Relaxed structures: P63/mmc Ti2AlC(0001) on Amm2 BaTiO3(100)

12 cells of Ti2AlC(0001) on 6 of BaTiO3(100), with [11-20] along [01-3]; the film is strained by +3.3% and −3.3% in the plane and +0.1% along its normal. The learned potential PET-MAD placed the film on the substrate, for up to three pairs of terminations. DFT then relaxed up to 6 Å on each side of the interface, with the rest of the substrate held and the rest of the film rigid, and the same atoms of each slab alone.

The interface (24 Al, 30 Ba, 24 C, 90 O and 78 Ti atoms), relaxed in r2SCAN+rVV10:
246
Lattice="4.0345 8.0268 0 -8.0057 8.0268 0 0 0 44.8" pbc="T T F"
O -1.946 2.065 6.737
O -5.949 6.078 6.737
O -1.935 6.078 6.737
O 2.078 6.078 6.737
O -5.938 10.091 6.737
O -1.925 10.091 6.737
Ba -3.998 4.011 6.785
Ba 0.015 4.011 6.785
Ba -8.001 8.024 6.785
Ba -3.988 8.024 6.785
Ba 0.026 8.024 6.785
Ba -3.977 12.038 6.785
O 0.071 2.046 8.644
O -1.955 4.082 8.644
Ti -2.019 5.987 8.629
Ti 1.995 5.987 8.629
O -3.932 6.06 8.644
O 0.081 6.06 8.644
O -5.958 8.095 8.644
O -1.945 8.095 8.644
O 2.069 8.095 8.644
Ti -6.022 10 8.629
Ti -2.008 10 8.629
Ti 2.005 10 8.629
O -3.921 10.073 8.644
O 0.092 10.073 8.644
O -5.947 12.108 8.644
O -1.934 12.108 8.644
Ti -1.998 14.013 8.629
O -3.911 14.087 8.644
O -1.947 2.062 10.672
Ba -3.997 4.017 10.681
Ba 0.017 4.017 10.681
O -5.95 6.075 10.672
O -1.936 6.075 10.672
O 2.077 6.075 10.672
Ba -8 8.03 10.681
Ba -3.986 8.03 10.681
Ba 0.027 8.03 10.681
O -5.939 10.089 10.672
O -1.926 10.089 10.672
Ba -3.976 12.043 10.681
O 0.087 2.055 12.642
O -1.947 4.095 12.642
Ti -2.032 5.979 12.642
Ti 1.981 5.979 12.642
O -3.916 6.069 12.642
O 0.097 6.069 12.642
O -5.95 8.108 12.642
O -1.937 8.108 12.642
O 2.077 8.108 12.642
Ti -6.035 9.992 12.642
Ti -2.022 9.992 12.642
Ti 1.992 9.992 12.642
O -3.905 10.082 12.642
O 0.108 10.082 12.642
O -5.94 12.122 12.642
O -1.926 12.122 12.642
Ti -2.011 14.005 12.642
O -3.895 14.095 12.642
O -1.946 2.062 14.628
Ba -3.998 4.019 14.628
Ba 0.016 4.019 14.628
O -5.949 6.075 14.628
O -1.936 6.075 14.628
O 2.078 6.075 14.628
Ba -8 8.032 14.628
Ba -3.987 8.032 14.628
Ba 0.026 8.032 14.628
O -5.939 10.088 14.628
O -1.925 10.088 14.628
Ba -3.976 12.045 14.628
O 0.087 2.055 16.614
O -1.947 4.095 16.614
Ti -2.032 5.979 16.614
Ti 1.981 5.979 16.614
O -3.916 6.069 16.614
O 0.097 6.069 16.614
O -5.95 8.108 16.614
O -1.937 8.108 16.614
O 2.077 8.108 16.614
Ti -6.035 9.992 16.614
Ti -2.022 9.992 16.614
Ti 1.992 9.992 16.614
O -3.905 10.082 16.614
O 0.108 10.082 16.614
O -5.94 12.122 16.614
O -1.926 12.122 16.614
Ti -2.011 14.005 16.614
O -3.895 14.095 16.614
O -1.946 2.062 18.6
Ba -3.998 4.019 18.6
Ba 0.016 4.019 18.6
O -5.949 6.075 18.6
O -1.936 6.075 18.6
O 2.078 6.075 18.6
Ba -8 8.032 18.6
Ba -3.987 8.032 18.6
Ba 0.026 8.032 18.6
O -5.939 10.088 18.6
O -1.925 10.088 18.6
Ba -3.976 12.045 18.6
Ti -1.956 2.047 20.545
Ti 2.048 6.031 20.542
Ti -1.969 6.057 20.522
Ti -5.952 10.058 20.534
Ti -1.947 10.08 20.549
O 0.053 2.035 20.61
O -1.963 4.045 20.613
Ti -5.972 6.045 20.55
O 0.033 6.049 20.613
O -3.944 6.053 20.6
O -5.957 8.061 20.646
O 2.059 8.066 20.61
O -3.966 10.055 20.59
O 0.037 10.07 20.628
O -5.959 12.077 20.609
O -1.941 12.067 20.628
O -3.923 14.066 20.626
O -1.961 8.047 20.657
Ba 0.004 0.019 22.471
Ba 0.039 4.042 22.504
Ba -3.949 4.07 22.514
Ba -3.969 8.073 22.527
Ba 0.093 8.076 22.459
Ba -3.971 12.04 22.509
O -1.942 2.059 22.588
O -5.871 6.024 22.639
O 2.042 6.035 22.569
O -2.052 10.1 22.647
O -2.019 5.979 22.699
O -5.886 10.118 22.669
Ti 2.024 6.056 24.5
Ti 2.079 9.964 24.511
Ti -1.701 10.136 24.527
Ti -2.197 14.051 24.526
Ti -1.804 6.322 24.553
Ti -6.109 9.908 24.565
O 0.124 10.13 24.601
O -4.02 13.954 24.622
O 0.019 2.216 24.686
O 0.077 5.925 24.696
O -6.168 8.011 24.743
O 2.073 8.035 24.654
O -1.775 8.161 24.79
O -1.894 12.08 25.003
O 2.106 4.228 25.326
O -4.131 9.98 25.302
O -3.717 6.174 25.362
O -2.083 3.685 25.477
Ti -0.586 2.72 26.713
Ti 0.711 5.385 26.72
Ti -6.847 8.03 26.732
Ti 2.092 8.04 26.713
Ti -3.927 8.098 26.677
Ti -1.003 8.101 26.749
Ti 0.476 10.731 26.711
Ti -4.317 13.422 26.689
Ti -5.211 5.348 26.786
Ti -2.348 5.261 26.817
Ti -5.487 10.826 26.848
Ti -2.686 10.795 26.805
C 0.598 7.171 27.828
C -4.357 15.194 27.829
C -0.715 4.482 27.906
C -5.356 7.165 27.875
C -2.409 7.174 27.88
C -7.019 9.842 27.874
C -1.065 9.845 27.886
C 1.987 9.838 27.891
C -2.728 12.556 27.911
C -3.742 4.437 27.957
C 2.274 4.555 28.009
C -4.035 9.833 28.03
Ti -0.495 0.912 29.008
Ti -0.842 6.272 29.039
Ti 0.509 8.949 29.016
Ti -2.823 14.303 29.036
Ti -2.158 3.553 29.089
Ti 0.82 3.575 29.055
Ti -3.84 6.287 29.076
Ti 2.174 6.3 29.062
Ti -5.505 8.933 29.06
Ti -2.502 8.946 29.067
Ti -1.167 11.596 29.068
Ti -4.166 11.653 29.096
Al -0.672 2.68 31.317
Al -2.337 5.356 31.317
Al 0.673 5.356 31.317
Al -7.013 8.031 31.317
Al -4.002 8.031 31.317
Al -0.992 8.031 31.317
Al 2.018 8.031 31.317
Al -5.668 10.707 31.317
Al -2.658 10.707 31.317
Al 0.353 10.707 31.317
Al -4.323 13.382 31.317
Al -1.313 13.382 31.317
Ti -0.55 0.906 33.57
Ti -2.216 3.582 33.57
Ti 0.794 3.582 33.57
Ti -3.881 6.258 33.57
Ti -0.871 6.258 33.57
Ti 2.139 6.258 33.57
Ti -5.546 8.933 33.57
Ti -2.536 8.933 33.57
Ti 0.474 8.933 33.57
Ti -4.201 11.609 33.57
Ti -1.191 11.609 33.57
Ti -2.856 14.284 33.57
C -3.766 4.479 34.718
C -0.756 4.479 34.718
C -5.431 7.154 34.718
C -2.421 7.154 34.718
C 0.589 7.154 34.718
C -7.097 9.83 34.718
C -4.087 9.83 34.718
C -1.077 9.83 34.718
C 1.934 9.83 34.718
C -5.752 12.506 34.718
C -2.742 12.506 34.718
C -4.407 15.181 34.718
Ti -0.641 2.699 35.876
Ti -5.316 5.375 35.876
Ti -2.306 5.375 35.876
Ti 0.704 5.375 35.876
Ti -6.981 8.05 35.876
Ti -3.971 8.05 35.876
Ti -0.961 8.05 35.876
Ti 2.049 8.05 35.876
Ti -5.637 10.726 35.876
Ti -2.627 10.726 35.876
Ti 0.384 10.726 35.876
Ti -4.292 13.401 35.876
Al -0.508 0.927 38.113
Al -2.173 3.603 38.113
Al 0.837 3.603 38.113
Al -3.838 6.278 38.113
Al -0.828 6.278 38.113
Al 2.182 6.278 38.113
Al -5.504 8.954 38.113
Al -2.494 8.954 38.113
Al 0.516 8.954 38.113
Al -4.159 11.629 38.113
Al -1.149 11.629 38.113
Al -2.814 14.305 38.113

The strained slab of P63/mmc Ti2AlC(0001) alone (24 Al, 24 C and 48 Ti atoms), relaxed in r2SCAN+rVV10:
96
Lattice="4.0345 8.0268 0 -8.0057 8.0268 0 0 0 25.6" pbc="T T F"
Ti -0.576 2.718 7.13
Ti -5.251 5.394 7.13
Ti -2.241 5.393 7.13
Ti 0.769 5.393 7.13
Ti -6.916 8.069 7.13
Ti -3.906 8.069 7.13
Ti -0.896 8.069 7.13
Ti 2.114 8.069 7.13
Ti -5.571 10.745 7.13
Ti -2.561 10.744 7.13
Ti 0.449 10.744 7.13
Ti -4.226 13.42 7.13
C -3.702 4.495 8.248
C -0.692 4.495 8.249
C -5.367 7.17 8.249
C -2.357 7.17 8.249
C 0.653 7.17 8.249
C -7.032 9.846 8.249
C -4.022 9.846 8.249
C -1.012 9.846 8.249
C 1.998 9.846 8.249
C -5.687 12.521 8.249
C -2.677 12.521 8.249
C -4.342 15.197 8.249
Ti -0.487 0.924 9.421
Ti -2.152 3.599 9.421
Ti 0.858 3.599 9.421
Ti -3.817 6.275 9.421
Ti -0.807 6.275 9.421
Ti 2.203 6.275 9.421
Ti -5.483 8.951 9.421
Ti -2.472 8.951 9.421
Ti 0.538 8.951 9.421
Ti -4.138 11.626 9.421
Ti -1.128 11.626 9.421
Ti -2.793 14.302 9.421
Al -0.641 2.68 11.683
Al -5.316 5.356 11.683
Al -2.306 5.356 11.683
Al 0.704 5.356 11.683
Al -6.982 8.032 11.683
Al -3.972 8.032 11.683
Al -0.962 8.032 11.683
Al 2.049 8.032 11.683
Al -5.637 10.707 11.683
Al -2.627 10.707 11.683
Al 0.383 10.707 11.683
Al -4.292 13.383 11.683
Ti -0.519 0.907 13.936
Ti -2.185 3.583 13.936
Ti 0.825 3.583 13.936
Ti -3.85 6.258 13.936
Ti -0.84 6.258 13.936
Ti 2.17 6.258 13.936
Ti -5.515 8.934 13.936
Ti -2.505 8.934 13.936
Ti 0.505 8.934 13.936
Ti -4.17 11.609 13.936
Ti -1.16 11.609 13.936
Ti -2.825 14.285 13.936
C -3.735 4.479 15.084
C -0.725 4.479 15.084
C -5.401 7.155 15.084
C -2.391 7.155 15.084
C 0.62 7.155 15.084
C -7.066 9.83 15.084
C -4.056 9.83 15.084
C -1.046 9.83 15.084
C 1.964 9.83 15.084
C -5.721 12.506 15.084
C -2.711 12.506 15.084
C -4.376 15.182 15.084
Ti -0.61 2.699 16.242
Ti -5.285 5.375 16.242
Ti -2.275 5.375 16.242
Ti 0.735 5.375 16.242
Ti -6.95 8.051 16.242
Ti -3.941 8.051 16.242
Ti -0.93 8.051 16.242
Ti 2.08 8.051 16.242
Ti -5.606 10.726 16.242
Ti -2.596 10.726 16.242
Ti 0.414 10.726 16.242
Ti -4.261 13.402 16.242
Al -0.477 0.927 18.479
Al -2.142 3.603 18.479
Al 0.868 3.603 18.479
Al -3.808 6.279 18.479
Al -0.797 6.279 18.479
Al 2.213 6.279 18.479
Al -5.473 8.954 18.479
Al -2.463 8.954 18.479
Al 0.547 8.954 18.479
Al -4.128 11.63 18.479
Al -1.118 11.63 18.479
Al -2.783 14.305 18.479
